Relaxed surfaces of ZnCo2O4 (Fd-3m)

Miller indices refer to the conventional cell with roughly a = 8.1 Å. A slab's termination, or an adsorbate's site, needn't be the most stable one. Unless it was free, the lattice is the bulk crystal's, which may come from another functional.

A (100) slab (12 Co, 24 O and 6 Zn atoms), relaxed in r2SCAN+U with the first 14 atoms held:
42
Lattice="5.7052 0 0 0 5.7052 0 0 0 25.2258" pbc="T T F"
O 3.011 2.853 11.044
O 5.547 2.853 11.044
Co 4.279 1.426 11.156
Co 4.279 4.279 11.156
O 3.011 0 11.268
O 5.547 0 11.268
Zn 1.426 2.853 12.164
O 4.279 1.268 13.061
O 4.279 4.437 13.061
Co 0 0 13.173
Co 2.853 0 13.173
O 1.426 1.268 13.285
O 1.426 4.437 13.285
Zn 4.279 2.853 14.182
O 0.24 0 7.103
O 2.613 0 7.103
Co 1.427 1.422 7.234
Co 1.427 4.283 7.234
O 0.201 2.853 7.268
O 2.652 2.853 7.268
Zn 4.279 0 7.951
O 1.427 1.602 9.059
Co 2.869 2.853 9.125
Co 5.689 2.853 9.126
O 1.427 4.103 9.059
O 4.279 1.568 9.257
O 4.279 4.137 9.257
Zn 1.424 0 10.112
O 0.187 0 15.075
O 2.697 0 15.148
Co 1.414 1.432 15.181
Co 1.414 4.274 15.181
O 0.145 2.853 15.295
O 2.666 2.853 15.297
Zn 4.425 0 16.22
O 1.385 1.58 17.143
Co 2.803 2.853 17.144
O 1.385 4.125 17.143
Co 5.578 2.853 17.219
O 4.134 1.567 17.381
O 4.134 4.138 17.381
Zn 2.344 0 17.578

A (100) slab (24 Co, 48 O and 12 Zn atoms), relaxed in r2SCAN+U:
84
Lattice="8.0684 0 0 0 8.0684 0 0 0 26.1226" pbc="T T F"
Zn 7.06 1.009 7.628
O 2.144 0.176 7.946
O 3.907 1.841 7.946
O 6.227 4.161 7.949
O 7.893 5.924 7.949
Co 2.095 2.043 8.119
O 0.189 2.206 8.086
Co 0.026 4.112 8.12
Co 6.025 5.973 8.12
O 5.863 7.88 8.086
Co 3.956 8.042 8.119
O 1.923 3.941 8.17
O 4.128 6.145 8.17
Zn 4.975 3.092 8.9
Zn 1.076 6.993 8.9
O 1.904 2.139 9.949
O 0.123 3.92 9.95
O 5.929 6.165 9.95
O 4.147 7.946 9.949
Co 0.008 2.024 10.048
Co 2.032 4.048 10.043
Co 4.02 6.038 10.043
Co 6.043 8.061 10.048
O 7.955 0.111 10.108
O 6.164 1.906 10.108
O 3.926 4.145 10.165
O 2.126 5.941 10.165
Zn 3.026 1.009 11.06
Zn 7.06 5.043 11.057
O 6.162 0.112 11.927
O 7.957 1.905 11.927
Co 6.051 2.022 12.038
O 2.135 4.151 11.969
O 3.916 5.934 11.969
Co 0.001 8.064 12.038
Co 4.037 4.035 12.059
Co 2.014 6.051 12.059
O 4.154 2.13 12.156
O 5.947 3.924 12.177
O 0.104 6.162 12.177
O 1.897 7.955 12.156
Zn 1.016 3.026 13.061
Zn 5.035 7.06 13.061
O 5.947 2.128 13.946
O 0.104 7.958 13.946
O 4.154 3.921 13.966
O 1.897 6.165 13.966
Co 2.014 0.001 14.064
Co 4.037 2.016 14.064
Co 6.051 4.03 14.085
Co 0.001 6.056 14.085
O 3.916 0.117 14.154
O 2.135 1.9 14.154
O 7.957 4.146 14.196
O 6.162 5.939 14.196
Zn 7.06 1.009 15.066
Zn 3.026 5.043 15.062
O 2.126 0.11 15.958
O 3.926 1.907 15.958
O 6.164 4.146 16.014
O 7.955 5.94 16.014
Co 4.02 0.014 16.08
Co 2.032 2.004 16.08
Co 0.008 4.027 16.075
Co 6.043 6.059 16.075
O 0.123 2.131 16.173
O 1.904 3.912 16.174
O 4.147 6.173 16.174
O 5.929 7.955 16.173
Zn 4.975 2.959 17.222
Zn 1.076 7.126 17.222
Co 6.025 0.078 18.003
Co 0.026 1.939 18.003
O 1.923 2.111 17.953
O 0.189 3.846 18.037
Co 2.095 4.008 18.004
Co 3.956 6.077 18.004
O 5.863 6.24 18.037
O 4.128 7.975 17.953
O 7.893 0.127 18.174
O 6.227 1.89 18.174
O 3.907 4.21 18.176
O 2.144 5.876 18.176
Zn 7.06 5.043 18.495

A (311) slab (20 Co, 40 O and 10 Zn atoms), relaxed in r2SCAN+U with the first 26 atoms held:
70
Lattice="5.7052 0 0 -2.8526 9.461 0 0 0 26.1835" pbc="T T F"
O 0.158 3.393 10.861
O 2.695 3.393 10.861
Co 1.426 4.731 11.368
O 1.426 1.481 11.943
O 0.158 6.068 11.875
O 2.695 6.068 11.875
O 4.279 1.385 12.145
Zn -1.426 9.031 12.281
Co 0 2.58 12.585
Co 2.853 2.58 12.585
Co 1.426 7.311 12.585
Zn -1.426 5.591 12.889
O 1.426 3.775 13.024
O 4.279 3.68 13.227
O 0.158 8.553 13.294
O 2.695 8.553 13.294
Co 4.279 0.43 13.801
O -0.158 1.768 14.308
O 3.011 1.768 14.308
O 1.426 6.641 14.376
O -1.426 6.546 14.578
Zn 1.426 4.731 14.713
Co 4.279 3.01 15.017
Co 0 7.741 15.017
Co 2.853 7.741 15.017
Zn 1.426 1.29 15.321
O 2.848 5.591 6.903
O 4.28 0.661 7.104
O 1.422 0.529 7.31
Zn 1.37 8.352 7.618
Co -0.023 1.67 7.785
Co 2.868 1.665 7.78
Co -1.638 6.483 7.754
O 4.27 2.858 8.134
Zn 1.834 4.635 8.08
O 1.426 2.825 8.351
O -0.193 7.649 8.391
O 2.976 7.759 8.47
Co -1.424 9.043 8.936
O 0.165 0.912 9.458
O 2.7 0.905 9.451
O -1.453 5.758 9.477
O 1.426 5.667 9.696
Zn 4.298 3.793 9.792
Co -0.012 6.856 10.138
Co 1.428 2.161 10.168
Co 2.839 6.876 10.169
Zn 4.282 0.428 10.5
O -1.425 8.054 10.597
O 1.41 7.971 10.774
O 1.434 8.944 15.454
O -1.424 8.829 15.638
O -0.163 4.241 15.716
O 3.009 4.26 15.701
Co -1.437 5.577 16.25
O -0.153 6.923 16.731
O 3.005 6.946 16.746
O 4.281 2.337 16.787
O 1.399 2.235 17.018
Zn 4.397 0.427 17.259
Co -0.019 3.496 17.412
Co -1.409 8.229 17.385
Co 2.859 3.44 17.493
Zn 1.432 6.233 17.526
O 4.288 4.636 17.865
O -0.128 9.333 18.047
O 1.384 4.49 18.066
O -2.562 9.415 18.159
Co 1.684 1.239 18.526
O 2.776 2.476 19.042

A (211) slab (28 Co, 56 O and 14 Zn atoms), relaxed in r2SCAN+U with the first 34 atoms held:
98
Lattice="5.7052 0 0 0 13.9748 0 0 0 25.5487" pbc="T T F"
O 0.158 1.229 11.036
O 2.695 1.229 11.036
Co 0 11.646 11.127
Co 2.853 11.646 11.127
O 3.011 8.087 11.219
O 5.547 8.087 11.219
O 1.426 12.746 11.768
Zn 4.279 0.582 11.951
Co 1.426 2.329 11.951
Zn 4.279 4.076 11.951
O 4.279 6.016 11.951
Co 4.279 9.317 11.951
O 4.279 12.617 11.951
O 1.426 5.887 12.133
O 3.011 10.546 12.683
O 5.547 10.546 12.683
Co 0 6.987 12.774
Co 2.853 6.987 12.774
O 0.158 3.429 12.866
O 2.695 3.429 12.866
O 4.279 8.087 13.415
O 1.426 1.358 13.598
Co 1.426 4.658 13.598
O 1.426 7.958 13.598
Zn 1.426 9.899 13.598
Co 4.279 11.646 13.598
Zn 1.426 13.393 13.598
O 4.279 1.229 13.78
O 0.158 5.887 14.33
O 2.695 5.887 14.33
Co 0 2.329 14.421
Co 2.853 2.329 14.421
O 3.011 12.746 14.513
O 5.547 12.746 14.513
O 1.426 6.06 7.019
Co 4.279 2.271 7.214
O 4.279 5.87 7.206
Zn 1.426 4.263 7.282
O 2.882 11.015 7.819
O 5.676 11.015 7.819
O 2.994 3.39 7.872
O 5.564 3.39 7.872
Co 0.015 6.92 7.887
Co 2.838 6.92 7.887
O 1.426 7.987 8.46
Zn 4.279 9.845 8.51
Zn 4.279 12.379 8.462
Co 4.279 4.651 8.642
O 4.279 7.938 8.643
O 4.279 1.289 8.656
Co 1.426 11.653 8.699
O 1.426 1.221 8.842
O 3.018 5.857 9.386
O 5.54 5.857 9.386
Co 0.017 2.272 9.486
Co 2.836 2.272 9.486
O 0.145 12.778 9.605
O 2.708 12.778 9.605
O 4.279 3.409 10.117
Zn 1.426 8.736 10.204
Co 1.426 0.006 10.293
O 1.426 3.288 10.287
Zn 1.426 5.226 10.338
Co 4.279 6.995 10.315
O 1.426 10.684 10.284
O 4.279 10.528 10.479
O 1.426 3.434 15.067
Zn 4.279 5.271 15.208
Zn 4.279 8.777 15.232
O 4.279 10.672 15.226
O 4.279 3.306 15.256
Co 1.426 6.978 15.251
Co 4.279 13.932 15.265
O 1.426 10.517 15.426
O 3.014 1.255 15.997
O 5.544 1.255 15.997
Co 2.855 11.636 16.106
Co 5.703 11.636 16.106
O 0.147 8.039 16.157
O 2.706 8.039 16.157
Zn 1.426 0.395 16.574
O 4.279 12.744 16.705
Co 4.279 2.362 16.837
O 1.426 12.596 16.827
Zn 1.426 4.044 16.91
O 1.426 6.003 16.935
Co 1.426 9.348 16.914
O 4.279 5.898 17.085
O 0.117 10.462 17.547
O 2.736 10.462 17.547
Co 0.015 7.055 17.715
Co 2.838 7.055 17.715
O 3.04 3.412 17.789
O 5.518 3.412 17.789
Zn 4.279 9.724 18.206
Co 4.279 4.583 18.26
O 1.426 8.059 18.355
O 4.279 7.862 18.569

A (111) slab (24 Co, 48 O and 12 Zn atoms), relaxed in r2SCAN+U:
84
Lattice="5.7052 0 0 0 9.8817 0 0 0 27.9948" pbc="T T F"
Co 4.279 2.411 7.19
Zn 1.426 4.183 7.911
Zn 4.279 8.895 8.025
O 4.279 0.953 8.205
O 3.002 3.181 8.168
O 5.555 3.181 8.168
O 1.426 5.915 8.299
O 0.176 8.153 8.28
O 2.677 8.153 8.28
O 1.426 0.828 8.374
O 4.279 5.747 8.36
Co 0.029 1.61 9.347
Co 2.824 1.61 9.347
Co 4.279 4.153 9.335
Co 0.003 6.591 9.303
Co 2.85 6.591 9.303
Co 1.426 9.042 9.308
O 4.279 2.46 10.292
O 1.426 7.405 10.306
O 0.153 0.1 10.449
O 2.699 0.1 10.449
O 1.426 2.288 10.424
O 3.019 5.015 10.428
O 5.539 5.015 10.428
O 4.279 7.228 10.433
Zn 1.426 4.135 11.104
Zn 4.279 9.04 11.1
Co 1.426 0.819 11.676
Co 4.279 5.767 11.66
Zn 4.279 2.468 12.232
Zn 1.426 7.413 12.225
O 0.157 1.556 12.899
O 2.696 1.556 12.899
O 4.279 4.297 12.893
O 3.011 6.497 12.893
O 5.547 6.497 12.893
O 1.426 9.242 12.899
O 1.426 4.116 13.026
O 4.279 9.06 13.034
Co 2.854 0 14.002
Co 5.703 0 14.002
Co 1.426 2.47 13.997
Co 2.854 4.941 13.993
Co 5.703 4.941 13.993
Co 4.279 7.411 13.997
O 1.426 0.825 14.969
O 4.279 5.763 14.961
O 4.279 0.644 15.102
O 0.157 3.384 15.096
O 2.696 3.384 15.096
O 1.426 5.581 15.096
O 3.011 8.326 15.102
O 5.547 8.326 15.102
Zn 4.279 2.473 15.763
Zn 1.426 7.41 15.77
Co 1.426 4.122 16.319
Co 4.279 9.056 16.335
Zn 1.426 0.806 16.89
Zn 4.279 5.783 16.895
O 0.153 4.841 17.546
O 2.699 4.841 17.546
O 1.426 2.653 17.571
O 4.279 7.594 17.562
O 3.019 9.808 17.566
O 5.539 9.808 17.566
O 4.279 2.481 17.703
O 1.426 7.417 17.689
Co 0.029 3.331 18.648
Co 2.824 3.331 18.648
Co 4.279 0.788 18.659
Co 1.426 5.78 18.687
Co 0.003 8.232 18.692
Co 2.85 8.232 18.692
O 1.426 4.113 19.621
O 4.279 9.075 19.634
O 0.176 6.67 19.715
O 2.677 6.67 19.715
O 1.426 8.907 19.696
O 3.002 1.76 19.827
O 5.555 1.76 19.827
O 4.279 3.988 19.79
Zn 4.279 5.927 19.97
Zn 1.426 0.758 20.084
Co 4.279 2.529 20.805

A (311) slab (40 Co, 80 O and 20 Zn atoms), relaxed in r2SCAN+U:
140
Lattice="9.8817 0 0 3.2939 10.9246 0 0 0 26.1835" pbc="T T F"
Co 5.917 5.779 7.276
O 6.743 1.285 7.479
O 8.643 9.638 7.47
O 6.665 4.228 7.564
O 2.679 6.638 7.588
O 7.424 6.601 7.601
O 0.817 1.223 7.714
O 1.69 3.985 7.788
Zn 8.78 1.68 7.88
O 3.319 9.382 7.857
Zn 10.852 7.2 8.101
Co 3.191 4.957 8.233
Co 2.288 2.237 8.275
Co 8.187 5.019 8.302
Co 4.038 7.746 8.261
Co 4.788 10.5 8.306
Co 9.991 10.502 8.277
Zn 5.768 2.619 8.383
Zn 7.552 8.454 8.381
O 4.812 5.993 8.633
O 3.004 0.587 8.655
O 3.911 3.239 8.781
O 5.582 8.778 8.805
O 9.006 3.42 8.893
O 9.773 5.842 8.915
O 10.712 8.844 8.996
O 8.262 0.289 9.111
Co 10.67 4.23 9.421
Co 12.361 9.634 9.536
O 2.471 5.042 9.932
O 1.706 2.652 9.962
O 7.58 5.175 10.022
O 3.443 8.011 9.98
O 4.117 10.468 10.014
O 9.258 10.65 10.005
Zn 4.067 0.26 10.196
O 6.664 2.453 10.217
O 8.311 7.938 10.21
Zn 5.735 5.724 10.365
Co 3.297 3.461 10.629
Co 7.418 0.742 10.705
Co 8.212 3.476 10.652
Co 9.042 6.23 10.656
Co 4.982 8.921 10.658
Co 9.864 8.946 10.676
Zn 0.803 1.238 10.959
Zn 2.461 6.679 11.011
O 9.767 4.509 11.094
O 11.415 9.94 11.182
O 8.872 1.814 11.32
O 4.11 1.893 11.343
O 4.836 4.335 11.35
O 10.516 7.251 11.291
O 5.782 7.353 11.38
O 6.517 9.805 11.36
Co 5.755 2.733 11.858
Co 7.417 8.199 11.872
O 6.658 1.162 12.403
O 7.4 3.57 12.382
O 2.651 3.677 12.42
O 8.324 6.592 12.378
O 9.049 9.015 12.394
O 4.321 9.115 12.443
O 1.73 0.963 12.644
O 3.399 6.425 12.665
Zn 10.692 4.217 12.773
Zn 12.38 9.672 12.827
Co 3.281 1.987 13.073
Co 8.23 1.997 13.096
Co 4.117 4.717 13.092
Co 4.953 7.448 13.111
Co 9.887 7.438 13.087
Co 5.764 10.18 13.092
Zn 7.424 5.218 13.411
Zn 9.03 10.688 13.357
O 4.835 3.01 13.519
O 6.505 8.472 13.54
O 3.914 0.32 13.741
O 9.068 0.42 13.789
O 9.792 2.843 13.805
O 5.584 5.758 13.764
O 10.716 5.865 13.802
O 11.458 8.273 13.78
Co 0.818 1.236 14.311
Co 2.48 6.702 14.325
O 2.453 2.082 14.804
O 3.399 5.1 14.834
O 4.125 7.542 14.841
O 5.012 10.554 14.823
O 7.6 2.184 14.892
O 9.245 7.621 14.864
O 9.995 10.419 15.001
O 8.35 4.926 15.09
Zn 5.774 2.755 15.173
Zn 7.431 8.196 15.225
Co 3.253 0.514 15.526
Co 8.253 0.489 15.507
Co 9.074 3.205 15.527
Co 9.905 5.959 15.531
Co 10.699 8.693 15.478
Co 4.938 5.974 15.554
Zn 2.5 3.711 15.818
O 9.806 1.497 15.974
O 11.452 6.982 15.966
Zn 4.168 9.175 15.988
O 4.792 1.424 16.203
O 10.537 4.26 16.162
O 6.529 6.783 16.222
O 12.153 9.709 16.179
O 7.412 9.892 16.17
O 5.763 4.393 16.252
Co 9.049 10.726 16.647
Co 7.447 5.205 16.763
O 9.855 9.146 17.073
O 7.404 0.591 17.187
O 8.344 3.593 17.268
O 9.11 6.015 17.291
O 2.653 0.657 17.378
O 4.324 6.196 17.403
O 5.231 8.848 17.529
O 3.423 3.442 17.55
Zn 0.682 0.981 17.803
Zn 2.467 6.816 17.801
Co 4.197 1.689 17.922
Co 9.929 4.416 17.882
Co 5.946 7.198 17.909
Co 6.74 9.86 17.878
Co 11.42 9.858 17.906
Co 5.043 4.478 17.951
Zn 7.264 2.235 18.083
O 4.916 0.053 18.326
Zn 9.337 7.754 18.303
O 6.545 5.45 18.396
O 7.418 8.212 18.469
O 5.556 2.797 18.595
O 10.692 2.834 18.582
O 1.57 5.207 18.619
O 11.374 8.15 18.705
O 12.767 10.721 18.714
Co 2.317 3.656 18.907
